Relaxed structures from a DFT study of Ti at the Σ11 (113)[1-10] symmetric tilt grain boundary in fcc Rh

They can include metastable forms and reference structures, such as a clean host or a free molecule. Learned potentials proposed many of the starting structures, and made any amorphous part.

A slab (Rh167Ti), relaxed in r2SCAN with the first 21 atoms held:
168
Lattice="9.4061 4.4566 0 0 8.9132 0 0 0 39.15" pbc="T T F"
Rh 1.341 5.662 18.885
Rh 4.028 5.662 18.885
Rh 6.716 5.662 18.885
Rh 9.403 5.662 18.885
Rh 2.685 10.119 18.885
Rh 5.372 10.119 18.885
Rh 8.059 10.119 18.885
Rh 1.341 3.236 20.149
Rh 4.028 3.236 20.149
Rh 6.716 3.236 20.149
Rh 2.685 7.693 20.149
Rh 5.372 7.693 20.149
Rh 8.059 7.693 20.149
Rh 9.403 12.149 20.149
Rh 1.341 5.663 21.413
Rh 4.028 5.664 21.413
Rh 6.716 5.664 21.413
Rh 9.403 5.664 21.413
Rh 2.685 10.12 21.413
Rh 5.372 10.12 21.413
Rh 8.059 10.12 21.413
Rh 0.014 1.278 6.441
Rh 2.665 1.279 6.441
Rh 1.338 5.659 6.433
Rh 4.007 5.684 6.469
Rh 6.703 5.715 6.473
Rh 8.077 10.14 6.47
Rh 5.382 10.172 6.473
Ti 1.34 3.244 7.397
Rh 6.75 3.252 7.443
Rh 5.337 7.708 7.442
Rh 4.026 3.246 7.455
Rh 0 7.697 7.487
Rh 2.68 7.696 7.486
Rh 8.061 7.701 7.454
Rh 1.34 0.798 8.629
Rh 0 5.245 8.638
Rh 2.68 5.244 8.639
Rh 5.374 5.248 8.64
Rh 8.073 5.256 8.628
Rh 4.013 9.713 8.628
Rh 6.712 9.704 8.64
Rh 0.01 2.845 9.752
Rh 2.67 2.844 9.753
Rh 5.364 2.834 9.781
Rh 1.34 7.29 9.794
Rh 4.035 7.304 9.789
Rh 6.721 7.291 9.781
Rh 8.051 11.761 9.789
Rh 1.34 4.868 10.9
Rh 4.027 4.86 10.909
Rh 6.715 4.864 10.908
Rh 9.402 4.874 10.911
Rh 2.685 9.33 10.911
Rh 5.372 9.321 10.908
Rh 8.061 9.317 10.91
Rh 1.34 2.439 12.04
Rh 4.042 2.429 12.074
Rh 2.686 6.888 12.054
Rh 5.369 6.887 12.056
Rh 8.043 6.886 12.074
Rh 6.716 11.344 12.056
Rh 9.4 11.344 12.053
Rh 2.684 4.455 13.214
Rh 5.373 4.458 13.216
Rh 8.061 4.456 13.219
Rh 1.34 8.918 13.212
Rh 4.024 8.913 13.219
Rh 6.712 8.915 13.216
Rh 9.401 8.912 13.214
Rh 2.68 2.026 14.351
Rh 1.339 6.482 14.352
Rh 4.027 6.481 14.353
Rh 6.716 6.482 14.354
Rh 9.404 6.482 14.351
Rh 5.369 10.939 14.354
Rh 8.058 10.938 14.353
Rh 1.34 4.048 15.503
Rh 4.027 4.048 15.505
Rh 6.716 4.048 15.506
Rh 2.683 8.505 15.504
Rh 5.37 8.505 15.506
Rh 8.059 8.505 15.505
Rh 9.403 12.961 15.504
Rh 1.34 1.623 16.644
Rh 2.685 6.079 16.641
Rh 5.375 6.081 16.639
Rh 8.059 6.079 16.643
Rh 4.027 10.536 16.643
Rh 6.711 10.537 16.639
Rh 9.401 10.536 16.641
Rh 2.683 3.644 17.822
Rh 5.37 3.645 17.821
Rh 1.34 8.1 17.82
Rh 4.028 8.099 17.822
Rh 6.716 8.101 17.821
Rh 9.403 8.101 17.822
Rh 8.058 12.556 17.822
Rh 2.683 3.645 22.473
Rh 5.37 3.645 22.473
Rh 1.34 8.102 22.473
Rh 4.027 8.102 22.473
Rh 6.715 8.102 22.473
Rh 9.402 8.102 22.473
Rh 8.058 12.559 22.473
Rh 1.34 1.626 23.655
Rh 2.683 6.083 23.655
Rh 5.371 6.082 23.655
Rh 8.058 6.083 23.656
Rh 4.027 10.539 23.656
Rh 6.715 10.539 23.655
Rh 9.402 10.539 23.655
Rh 1.34 4.052 24.797
Rh 4.027 4.052 24.797
Rh 6.715 4.052 24.797
Rh 2.683 8.509 24.797
Rh 5.371 8.509 24.797
Rh 8.059 8.509 24.797
Rh 9.402 12.966 24.797
Rh 2.683 2.028 25.936
Rh 1.339 6.485 25.935
Rh 4.027 6.485 25.935
Rh 6.714 6.485 25.935
Rh 9.402 6.485 25.935
Rh 5.37 10.941 25.935
Rh 8.058 10.941 25.935
Rh 2.683 4.46 27.096
Rh 5.371 4.46 27.096
Rh 8.058 4.46 27.096
Rh 1.339 8.917 27.096
Rh 4.027 8.917 27.096
Rh 6.714 8.917 27.096
Rh 9.402 8.917 27.096
Rh 1.34 2.436 28.241
Rh 4.028 2.435 28.24
Rh 2.684 6.892 28.24
Rh 5.372 6.892 28.24
Rh 8.059 6.892 28.24
Rh 6.715 11.349 28.24
Rh 9.403 11.349 28.24
Rh 1.34 4.864 29.371
Rh 4.028 4.863 29.371
Rh 6.715 4.864 29.371
Rh 9.402 4.864 29.371
Rh 2.684 9.32 29.371
Rh 5.371 9.32 29.371
Rh 8.059 9.32 29.371
Rh 2.684 2.819 30.505
Rh 5.371 2.819 30.505
Rh 1.34 7.275 30.505
Rh 4.028 7.275 30.505
Rh 6.715 7.275 30.505
Rh 9.402 7.276 30.505
Rh 8.059 11.732 30.505
Rh 1.341 0.826 31.709
Rh 2.685 5.282 31.709
Rh 5.372 5.282 31.709
Rh 8.06 5.282 31.709
Rh 4.029 9.739 31.709
Rh 6.716 9.739 31.709
Rh 9.403 9.739 31.709
Rh 1.339 3.272 32.672
Rh 4.027 3.272 32.672
Rh 6.714 3.272 32.672
Rh 2.683 7.729 32.672
Rh 5.37 7.729 32.672
Rh 8.058 7.729 32.673
Rh 9.402 12.185 32.672

A slab (Rh167Ti), relaxed in r2SCAN with the first 21 atoms held:
168
Lattice="9.4061 4.4566 0 0 8.9132 0 0 0 39.15" pbc="T T F"
Rh 1.341 5.662 18.885
Rh 4.028 5.662 18.885
Rh 6.716 5.662 18.885
Rh 9.403 5.662 18.885
Rh 2.685 10.119 18.885
Rh 5.372 10.119 18.885
Rh 8.059 10.119 18.885
Rh 1.341 3.236 20.149
Rh 4.028 3.236 20.149
Rh 6.716 3.236 20.149
Rh 2.685 7.693 20.149
Rh 5.372 7.693 20.149
Rh 8.059 7.693 20.149
Rh 9.403 12.149 20.149
Rh 1.341 5.663 21.413
Rh 4.028 5.664 21.413
Rh 6.716 5.664 21.413
Rh 9.403 5.664 21.413
Rh 2.685 10.12 21.413
Rh 5.372 10.12 21.413
Rh 8.059 10.12 21.413
Rh 1.339 5.698 6.478
Rh 4.027 5.698 6.478
Rh 6.714 5.698 6.478
Rh 9.402 5.698 6.478
Rh 2.683 10.155 6.478
Rh 5.37 10.155 6.478
Rh 8.058 10.155 6.478
Rh 1.341 3.253 7.441
Rh 4.028 3.253 7.441
Rh 6.716 3.253 7.441
Rh 2.685 7.71 7.441
Rh 5.372 7.71 7.441
Rh 8.059 7.71 7.441
Rh 9.403 12.166 7.441
Rh 1.34 0.788 8.648
Rh 2.684 5.245 8.647
Rh 5.371 5.245 8.647
Rh 8.059 5.245 8.647
Rh 4.028 9.701 8.647
Rh 6.715 9.702 8.647
Rh 9.403 9.701 8.647
Rh 2.684 2.833 9.777
Rh 5.371 2.833 9.777
Rh 1.34 7.29 9.777
Rh 4.027 7.29 9.777
Rh 6.715 7.29 9.777
Rh 9.402 7.29 9.777
Rh 8.059 11.747 9.777
Rh 1.341 4.862 10.913
Rh 4.028 4.862 10.913
Rh 6.716 4.862 10.913
Rh 9.403 4.862 10.913
Rh 2.684 9.319 10.913
Rh 5.372 9.319 10.913
Rh 8.059 9.319 10.913
Rh 1.339 2.431 12.052
Rh 4.027 2.431 12.053
Rh 2.683 6.888 12.052
Rh 5.371 6.888 12.053
Rh 8.058 6.888 12.053
Rh 6.714 11.344 12.053
Rh 9.402 11.344 12.052
Rh 2.683 4.456 13.217
Rh 5.37 4.456 13.217
Rh 8.058 4.456 13.217
Rh 1.339 8.913 13.217
Rh 4.027 8.913 13.217
Rh 6.714 8.913 13.217
Rh 9.402 8.913 13.217
Rh 2.683 2.025 14.351
Rh 1.339 6.481 14.351
Rh 4.027 6.481 14.351
Rh 6.714 6.481 14.351
Rh 9.402 6.481 14.351
Rh 5.37 10.938 14.351
Rh 8.058 10.938 14.351
Rh 1.34 4.047 15.504
Rh 4.027 4.047 15.504
Rh 6.715 4.047 15.504
Rh 2.683 8.504 15.504
Rh 5.371 8.504 15.504
Rh 8.059 8.504 15.504
Rh 9.402 12.96 15.504
Rh 1.34 1.623 16.642
Rh 2.683 6.079 16.642
Rh 5.371 6.079 16.642
Rh 8.058 6.079 16.642
Rh 4.028 10.536 16.642
Rh 6.715 10.536 16.642
Rh 9.402 10.536 16.642
Rh 2.684 3.644 17.821
Rh 5.371 3.643 17.821
Rh 1.34 8.1 17.821
Rh 4.027 8.1 17.821
Rh 6.715 8.1 17.821
Rh 9.402 8.1 17.821
Rh 8.059 12.557 17.821
Rh 2.683 3.646 22.472
Rh 5.37 3.646 22.474
Rh 1.34 8.101 22.474
Rh 4.028 8.1 22.473
Rh 6.715 8.103 22.474
Rh 9.402 8.102 22.472
Rh 8.057 12.557 22.473
Rh 1.34 1.625 23.654
Rh 2.684 6.081 23.655
Rh 5.376 6.084 23.659
Rh 8.061 6.082 23.654
Rh 4.025 10.538 23.655
Rh 6.71 10.541 23.659
Rh 9.402 10.538 23.656
Rh 1.34 4.051 24.796
Rh 4.027 4.052 24.795
Rh 6.717 4.052 24.797
Rh 2.682 8.507 24.797
Rh 5.369 8.509 24.797
Rh 8.059 8.509 24.795
Rh 9.404 12.964 24.798
Rh 2.681 2.027 25.936
Rh 1.339 6.482 25.935
Rh 4.027 6.482 25.936
Rh 6.713 6.484 25.933
Rh 9.404 6.484 25.936
Rh 5.372 10.941 25.933
Rh 8.058 10.939 25.936
Rh 2.685 4.457 27.098
Rh 5.373 4.46 27.095
Rh 8.06 4.458 27.094
Rh 1.34 8.918 27.104
Rh 4.026 8.915 27.094
Rh 6.713 8.917 27.095
Rh 9.4 8.913 27.098
Rh 1.341 2.442 28.238
Rh 4.046 2.432 28.214
Rh 2.686 6.89 28.24
Rh 5.372 6.887 28.246
Rh 8.041 6.888 28.214
Rh 6.716 11.343 28.246
Rh 9.401 11.346 28.241
Rh 0.001 0.42 29.369
Rh 1.341 4.857 29.378
Rh 4.028 4.858 29.373
Rh 6.721 4.865 29.379
Rh 2.68 9.333 29.369
Rh 5.367 9.321 29.379
Rh 8.06 9.315 29.373
Rh 0.012 2.831 30.549
Rh 2.67 2.83 30.549
Rh 5.364 2.823 30.504
Rh 1.34 7.242 30.499
Rh 4.025 7.297 30.495
Rh 6.724 7.281 30.504
Rh 8.061 11.753 30.495
Rh 1.342 0.832 31.739
Rh 0.019 5.268 31.714
Rh 2.664 5.268 31.713
Rh 5.366 5.285 31.7
Rh 8.073 5.291 31.718
Rh 4.015 9.748 31.717
Rh 6.722 9.741 31.701
Ti 1.337 3.197 32.626
Rh 4.055 3.274 32.695
Rh 6.74 3.279 32.674
Rh 2.681 7.726 32.679
Rh 5.345 7.736 32.674
Rh 8.029 7.728 32.695
Rh 9.404 12.182 32.679
